Relaxed surfaces of Ta3C4Sc2Hg2 (P-3m1)

Miller indices refer to the conventional cell with roughly a = 3.2 Å, c = 17.3 Å. A slab's termination, or an adsorbate's site, needn't be the most stable one. Unless it was free, the lattice is the bulk crystal's, which may come from another functional.

A (0001) slab with H added as an adsorbate (C12HHg6Sc6Ta9), relaxed in r2SCAN with the first 27 atoms held:
34
Lattice="0 5.5554 0 -4.8111 2.7777 0 0 0 29.8426" pbc="T T F"
Hg -3.207 1.852 6.181
Hg 0 1.852 6.181
Hg -1.604 4.629 6.181
Sc -1.604 0.926 8.616
Sc -3.207 3.704 8.616
Sc 0 3.704 8.616
C 0 0 9.847
C -1.604 2.778 9.847
C -3.207 5.555 9.847
Ta -3.207 1.852 11.117
Ta 0 1.852 11.117
Ta -1.604 4.629 11.117
C -1.604 0.926 12.414
C -3.207 3.704 12.414
C 0 3.704 12.414
Ta 0 0 13.671
Ta -1.604 2.778 13.671
Ta -3.207 5.555 13.671
C -3.207 1.852 14.929
C 0 1.852 14.929
C -1.604 4.629 14.929
Ta -1.604 0.926 16.226
Ta -3.207 3.704 16.226
Ta 0 3.704 16.226
C 0 0 17.495
C -1.604 2.778 17.495
C -3.207 5.555 17.495
Sc -3.207 1.879 18.714
Sc -4.788 4.616 18.714
Sc -1.627 4.616 18.714
Hg -1.604 0.926 21.11
Hg 0 3.704 21.11
Hg -3.207 3.704 21.205
H -3.207 3.704 22.92

A (0001) slab with H added as an adsorbate (C12HHg6Sc6Ta9), relaxed in r2SCAN with the first 27 atoms held:
34
Lattice="0 5.5554 0 -4.8111 2.7777 0 0 0 29.8426" pbc="T T F"
Hg -3.207 1.852 6.181
Hg 0 1.852 6.181
Hg -1.604 4.629 6.181
Sc -1.604 0.926 8.616
Sc -3.207 3.704 8.616
Sc 0 3.704 8.616
C 0 0 9.847
C -1.604 2.778 9.847
C -3.207 5.555 9.847
Ta -3.207 1.852 11.117
Ta 0 1.852 11.117
Ta -1.604 4.629 11.117
C -1.604 0.926 12.414
C -3.207 3.704 12.414
C 0 3.704 12.414
Ta 0 0 13.671
Ta -1.604 2.778 13.671
Ta -3.207 5.555 13.671
C -3.207 1.852 14.929
C 0 1.852 14.929
C -1.604 4.629 14.929
Ta -1.604 0.926 16.226
Ta -3.207 3.704 16.226
Ta 0 3.704 16.226
C 0 0 17.495
C -1.604 2.778 17.495
C -3.207 5.555 17.495
Sc -3.215 1.856 18.677
Sc -4.801 4.641 18.737
Sc -1.609 4.616 18.737
Hg -1.575 0.909 21.103
Hg -3.207 3.623 21.146
Hg -4.741 6.521 21.146
H -3.821 2.206 22.423

A (0001) slab with H added as an adsorbate (C12HHg6Sc6Ta9), relaxed in r2SCAN with the first 27 atoms held:
34
Lattice="0 5.5554 0 -4.8111 2.7777 0 0 0 29.8426" pbc="T T F"
Hg -3.207 1.852 6.181
Hg 0 1.852 6.181
Hg -1.604 4.629 6.181
Sc -1.604 0.926 8.616
Sc -3.207 3.704 8.616
Sc 0 3.704 8.616
C 0 0 9.847
C -1.604 2.778 9.847
C -3.207 5.555 9.847
Ta -3.207 1.852 11.117
Ta 0 1.852 11.117
Ta -1.604 4.629 11.117
C -1.604 0.926 12.414
C -3.207 3.704 12.414
C 0 3.704 12.414
Ta 0 0 13.671
Ta -1.604 2.778 13.671
Ta -3.207 5.555 13.671
C -3.207 1.852 14.929
C 0 1.852 14.929
C -1.604 4.629 14.929
Ta -1.604 0.926 16.226
Ta -3.207 3.704 16.226
Ta 0 3.704 16.226
C 0 0 17.495
C -1.604 2.778 17.495
C -3.207 5.555 17.495
Sc 0 1.804 18.75
Sc -3.249 1.876 18.75
Sc -1.562 4.653 18.75
H 0 0 19.807
Hg -1.709 0.987 21.347
Hg 0 3.582 21.347
Hg -3.102 3.764 21.347

A (0001) slab with OH added as an adsorbate (C12HHg6OSc6Ta9), relaxed in r2SCAN with the first 27 atoms held:
35
Lattice="0 5.5554 0 -4.8111 2.7777 0 0 0 29.8426" pbc="T T F"
Hg -3.207 1.852 6.181
Hg 0 1.852 6.181
Hg -1.604 4.629 6.181
Sc -1.604 0.926 8.616
Sc -3.207 3.704 8.616
Sc 0 3.704 8.616
C 0 0 9.847
C -1.604 2.778 9.847
C -3.207 5.555 9.847
Ta -3.207 1.852 11.117
Ta 0 1.852 11.117
Ta -1.604 4.629 11.117
C -1.604 0.926 12.414
C -3.207 3.704 12.414
C 0 3.704 12.414
Ta 0 0 13.671
Ta -1.604 2.778 13.671
Ta -3.207 5.555 13.671
C -3.207 1.852 14.929
C 0 1.852 14.929
C -1.604 4.629 14.929
Ta -1.604 0.926 16.226
Ta -3.207 3.704 16.226
Ta 0 3.704 16.226
C 0 0 17.495
C -1.604 2.778 17.495
C -3.207 5.555 17.495
Sc -3.207 1.852 18.676
Sc 0 1.851 18.729
Sc -1.604 4.629 18.729
Hg -3.208 3.714 21.107
Hg -0.012 3.695 21.108
Hg -1.593 6.472 21.108
O -3.203 1.855 22.681
H -3.197 1.86 23.645

A (0001) slab with OH added as an adsorbate (C12HHg6OSc6Ta9), relaxed in r2SCAN with the first 27 atoms held:
35
Lattice="0 5.5554 0 -4.8111 2.7777 0 0 0 29.8426" pbc="T T F"
Hg -3.207 1.852 6.181
Hg 0 1.852 6.181
Hg -1.604 4.629 6.181
Sc -1.604 0.926 8.616
Sc -3.207 3.704 8.616
Sc 0 3.704 8.616
C 0 0 9.847
C -1.604 2.778 9.847
C -3.207 5.555 9.847
Ta -3.207 1.852 11.117
Ta 0 1.852 11.117
Ta -1.604 4.629 11.117
C -1.604 0.926 12.414
C -3.207 3.704 12.414
C 0 3.704 12.414
Ta 0 0 13.671
Ta -1.604 2.778 13.671
Ta -3.207 5.555 13.671
C -3.207 1.852 14.929
C 0 1.852 14.929
C -1.604 4.629 14.929
Ta -1.604 0.926 16.226
Ta -3.207 3.704 16.226
Ta 0 3.704 16.226
C 0 0 17.495
C -1.604 2.778 17.495
C -3.207 5.555 17.495
Sc 0 1.856 18.713
Sc -1.607 4.627 18.714
Sc -3.204 7.404 18.714
Hg -1.613 0.945 21.108
Hg -3.198 3.723 21.108
Hg 0 3.702 21.109
O 0 0.021 22.674
H 0 0.025 23.638
